Relaxed surfaces of Ta2Ni2Mg2O9 (P3c1)

Miller indices refer to the conventional cell with roughly a = 5.1 Å, c = 14.0 Å. A slab's termination, or an adsorbate's site, needn't be the most stable one. Unless it was free, the lattice is the bulk crystal's, which may come from another functional.

A (0001) slab (4 Mg, 4 Ni, 18 O and 4 Ta atoms), relaxed in r2SCAN+U with the first 10 atoms held:
30
Lattice="5.1315 0 0 -2.5657 4.444 0 0 0 28.5668" pbc="T T F"
Ta 0 0 12.298
O 0.749 1.542 13.116
O -1.605 3.024 13.116
O 0.856 4.322 13.116
Mg 2.566 1.481 14.092
Ni 0 2.963 14.475
O 1.712 0.105 15.486
O 4.184 1.43 15.486
O 1.801 2.908 15.486
Ta 0 0 16.314
Ni 0 2.963 7.981
O 3.439 0.084 8.466
O 0.919 1.424 8.466
O 3.339 2.937 8.466
Ta 0 0 9.319
Ni 2.566 1.481 9.77
O 1.496 0.005 10.787
O 4.379 1.293 10.787
O 1.822 3.146 10.787
Mg 0 2.963 11.638
Ni 2.566 1.481 16.897
O 3.63 0.002 17.811
O 0.752 1.299 17.811
O 3.315 3.143 17.811
Mg 0 2.963 18.774
Ta 0 0 19.305
O -0.722 1.514 20.134
O 1.616 3.061 20.134
O -0.893 4.313 20.134
Mg 2.566 1.481 20.44

A (11-20) slab (16 Mg, 16 Ni, 72 O and 16 Ta atoms), relaxed in r2SCAN+U:
120
Lattice="8.888 0 0 0 14.0491 0 0 0 26.0221" pbc="T T F"
O 0.837 1.031 7.695
O 7.882 6.033 7.8
O 8.841 10.483 7.769
O 7.266 12.895 8.229
O 1.25 3.707 8.348
O 1.512 8.13 8.278
O 7.618 3.406 8.424
O 1.606 12.507 8.382
O 7.17 8.447 8.503
Ni 2.18 0.154 8.803
Ta 0.195 2.114 9.007
Ta 8.702 5.031 9.029
Ta 0.065 9.02 9.021
Ta 8.673 11.986 8.952
Mg 6.363 6.772 9.068
Ni 2.753 7.218 9.317
Mg 6.124 13.925 9.349
Ni 6.2 2.624 9.387
Mg 2.709 4.434 9.364
Ni 6.031 9.687 9.393
Mg 2.736 11.3 9.407
O 7.49 1.206 9.845
O 4.278 5.779 9.798
O 4.745 1.305 9.861
O 1.452 5.868 9.856
O 1.205 10.388 10.009
O 7.578 10.621 9.987
O 4.424 10.538 10.097
O 1.51 1.272 10.212
O 7.433 5.727 10.33
O 0.078 3.506 10.682
O 5.763 8.142 10.725
O 3.123 12.866 10.656
O 8.799 12.862 10.796
O 3.202 3.498 10.943
O 0.051 8.188 10.89
O 5.788 3.559 11.008
O 2.899 8.164 11.017
O 6.031 12.898 11.012
Mg 1.51 13.794 11.633
Ni 7.51 0.165 11.691
Ta 4.455 1.996 11.658
Ta 4.508 5.055 11.663
Mg 1.4 6.801 11.728
Ta 4.489 12.04 11.679
Ni 1.509 2.613 11.754
Mg 7.517 4.303 11.77
Ni 7.405 7.203 11.755
Ta 4.424 9.024 11.77
Ni 1.385 9.558 11.763
Mg 7.526 11.426 11.754
O 3.166 10.539 12.392
O 5.75 10.524 12.377
O 2.958 1.168 12.464
O 5.951 5.877 12.528
O 0.134 1.174 12.583
O 5.897 1.181 12.598
O 3.059 5.828 12.614
O 8.767 5.834 12.667
O 0.013 10.553 12.921
O 4.457 3.529 13.101
O 1.453 8.206 13.424
O 4.578 8.198 13.439
O 4.323 12.859 13.355
O 7.503 12.853 13.408
O 1.507 12.901 13.494
O 1.306 3.499 13.645
O 7.61 3.515 13.63
O 7.402 8.193 13.558
Ni 2.961 0.179 14.267
Ta 8.868 2 14.252
Ni 5.829 2.533 14.259
Mg 3.082 4.402 14.268
Ta 0.045 5.016 14.343
Ni 3.066 7.19 14.331
Ni 5.953 9.638 14.269
Mg 3.073 11.328 14.252
Mg 5.844 13.825 14.294
Mg 5.954 6.77 14.389
Ta 0.011 9.02 14.364
Ta 0.064 12.08 14.359
O 7.343 1.139 15.005
O 1.587 5.873 15.01
O 1.344 10.583 15.015
O 4.495 1.163 15.132
O 7.646 10.522 15.079
O 4.355 5.838 15.226
O 1.319 1.117 15.297
O 4.522 10.53 15.34
O 7.567 5.841 15.366
O 2.989 12.751 15.692
O 5.954 8.297 15.81
O 8.868 3.513 15.926
O 5.649 3.363 16.013
O 3.134 3.596 16.035
O 3.046 8.231 16.178
O 0.301 8.33 16.161
O 8.722 12.803 16.224
O 5.896 12.893 16.166
Ni 1.587 2.662 16.629
Mg 7.18 4.275 16.616
Ni 1.756 9.648 16.635
Ni 7.197 0.194 16.705
Mg 1.68 6.9 16.673
Mg 7.153 11.459 16.658
Ta 4.509 1.995 17.001
Ta 4.639 9.138 17.015
Ta 4.258 12.056 16.993
Mg 1.919 13.797 16.954
Ta 4.229 4.962 17.07
Ni 6.624 7.179 17.22
O 2.726 1.423 17.519
O 6.05 5.482 17.64
O 3.174 10.43 17.598
O 5.956 1.105 17.744
O 5.694 10.731 17.674
O 2.822 5.87 17.794
O 3.438 13.058 18.222
O 4.397 3.458 18.253
O 5.281 8.055 18.327

A (10-10) slab (12 Mg, 12 Ni, 54 O and 12 Ta atoms), relaxed in r2SCAN+U with the first 30 atoms held:
90
Lattice="5.1315 0 0 0 14.0491 0 0 0 26.8656" pbc="T T F"
O 0.749 5.838 11.894
O 4.382 12.862 11.894
O 0.947 1.183 12.006
Ni 2.566 2.61 11.955
Mg 2.566 6.814 11.955
O 4.184 8.207 12.006
Ni 2.566 9.634 11.955
Mg 2.566 13.838 11.955
O 4.386 3.516 12.153
O 0.746 10.54 12.153
O 3.419 1.183 13.331
O 1.712 8.207 13.331
Ta 0 2.011 13.436
O 1.484 3.516 13.432
Ta 0 5.02 13.436
Ta 0 9.035 13.436
O 3.647 10.54 13.432
Ta 0 12.044 13.436
O 3.421 5.838 13.558
O 1.71 12.862 13.558
O 4.393 3.516 14.724
O 0.739 10.54 14.724
Ni 2.566 0.171 14.917
Mg 2.566 4.337 14.917
O 0.961 5.838 14.856
Ni 2.566 7.196 14.917
Mg 2.566 11.362 14.917
O 4.171 12.862 14.856
O 0.765 1.183 14.972
O 4.366 8.207 14.972
O 3.516 5.896 7.459
O 1.616 12.921 7.459
O 3.799 1.374 7.575
O 1.333 8.399 7.575
O 1.871 3.524 7.73
Mg 0.013 6.898 7.746
O 3.26 10.549 7.73
Mg 5.118 13.923 7.746
Ni 0.152 2.707 7.775
Ni 4.979 9.732 7.775
Ta 2.668 5.058 8.844
Ta 2.464 12.083 8.844
O 0.967 1.206 8.874
O 4.164 8.231 8.874
Ta 2.69 2.055 9
O 4.132 3.569 9.044
Ta 2.441 9.08 9
O 0.999 10.593 9.044
O 0.94 5.863 9.101
O 4.191 12.888 9.101
O 1.9 3.494 10.273
O 3.231 10.518 10.273
O 3.544 5.854 10.381
O 1.587 12.879 10.381
Ni 0.027 0.16 10.503
O 3.389 1.185 10.538
Mg 0.091 4.379 10.506
Ni 5.104 7.184 10.503
O 1.743 8.21 10.538
Mg 5.041 11.403 10.506
O 3.367 5.842 16.338
O 1.765 12.867 16.338
Ni 0.061 2.584 16.368
Mg 0.039 6.829 16.365
Ni 5.07 9.609 16.368
Mg 5.093 13.853 16.365
O 3.525 1.19 16.464
O 1.607 8.215 16.464
O 1.875 3.542 16.609
O 3.256 10.566 16.609
O 0.918 1.149 17.785
O 4.12 3.474 17.816
O 4.214 8.174 17.785
O 1.012 10.498 17.816
Ta 2.692 4.993 17.894
Ta 2.44 12.018 17.894
Ta 2.639 1.996 17.996
O 0.974 5.838 18.025
Ta 2.492 9.021 17.996
O 4.158 12.862 18.025
Mg 0.129 4.284 19.102
Mg 5.003 11.309 19.102
Ni 5.107 0.13 19.153
O 1.893 3.528 19.153
Ni 0.024 7.154 19.153
O 3.239 10.553 19.153
O 3.819 5.68 19.298
O 1.312 12.705 19.298
O 3.547 1.19 19.378
O 1.584 8.214 19.378

A (10-12) slab (12 Mg, 12 Ni, 54 O and 12 Ta atoms), relaxed in r2SCAN+U with the first 34 atoms held:
90
Lattice="5.1315 0 0 0 16.6245 0 0 0 27.3087" pbc="T T F"
Mg 0 6.434 11.597
Mg 2.566 14.746 11.597
Ni 2.566 4.182 11.925
Ni 0 12.494 11.925
O 1.712 2.24 12.326
O 1.605 7.735 12.348
O 0.853 10.553 12.326
O 0.961 16.047 12.348
O 0.746 4.842 12.577
O 1.82 13.154 12.577
Ta 0 2.884 12.857
Ta 2.566 11.196 12.857
Ni 2.566 0.537 13.126
Ni 0 8.85 13.126
O 4.382 6.942 13.6
O 3.315 15.255 13.6
O 4.366 1.363 13.712
O 3.647 4.158 13.658
O 3.331 9.675 13.712
O 4.05 12.47 13.658
Mg 2.566 7.735 14.173
Mg 0 16.047 14.173
Ta 0 5.427 14.466
Ta 2.566 13.739 14.466
O 0.739 3.467 14.75
O 1.827 11.78 14.75
O 1.619 0.573 14.961
O 1.71 6.053 15.006
O 0.947 8.885 14.961
O 0.856 14.365 15.006
Mg 2.566 4.058 15.353
Mg 0 12.37 15.353
Ni 0 1.806 15.681
Ni 2.566 10.118 15.681
O 1.576 5.368 7.564
O 0.99 13.681 7.564
Ni 0.005 6.193 8.32
Ni 2.561 14.505 8.32
O 4.271 4.387 8.594
O 3.426 12.699 8.594
O 3.45 7.073 8.871
O 4.247 15.385 8.871
Ta 2.62 5.224 9.053
Ta 5.077 13.536 9.053
Ni 0.085 2.968 9.51
Ni 2.481 11.28 9.51
O 0.719 1.069 9.853
O 1.859 3.632 9.944
O 1.096 6.506 9.925
O 1.846 9.381 9.853
O 0.706 11.944 9.944
O 1.47 14.818 9.925
Mg 2.479 1.769 10.571
Ta 2.559 7.79 10.629
Mg 0.087 10.081 10.571
Ta 0.006 16.102 10.629
O 3.294 5.809 11.039
O 4.403 14.121 11.039
O 3.426 0.115 11.206
O 4.171 2.899 11.194
O 4.271 8.428 11.206
O 3.526 11.212 11.194
O 4.146 5.409 16.092
O 3.408 8.171 16.116
O 3.551 13.722 16.092
O 4.29 16.483 16.116
O 3.309 2.489 16.278
O 4.388 10.801 16.278
Ta 2.569 0.533 16.693
Ta 5.128 8.845 16.693
Ni 2.472 6.516 16.759
Ni 0.094 14.828 16.759
O 1.099 1.791 17.395
O 1.862 4.661 17.351
O 1.467 10.103 17.395
O 0.703 12.973 17.351
O 0.713 7.247 17.477
O 1.853 15.559 17.477
Mg 0.079 5.305 17.774
Mg 2.487 13.618 17.774
Ta 2.615 3.095 18.276
Ta 5.083 11.408 18.276
O 3.442 1.24 18.461
O 4.255 9.553 18.461
O 4.252 3.9 18.759
O 3.445 12.212 18.759
Mg 0.019 2.076 19.007
Mg 2.546 10.388 19.007
O 1.582 2.942 19.766
O 0.984 11.254 19.766
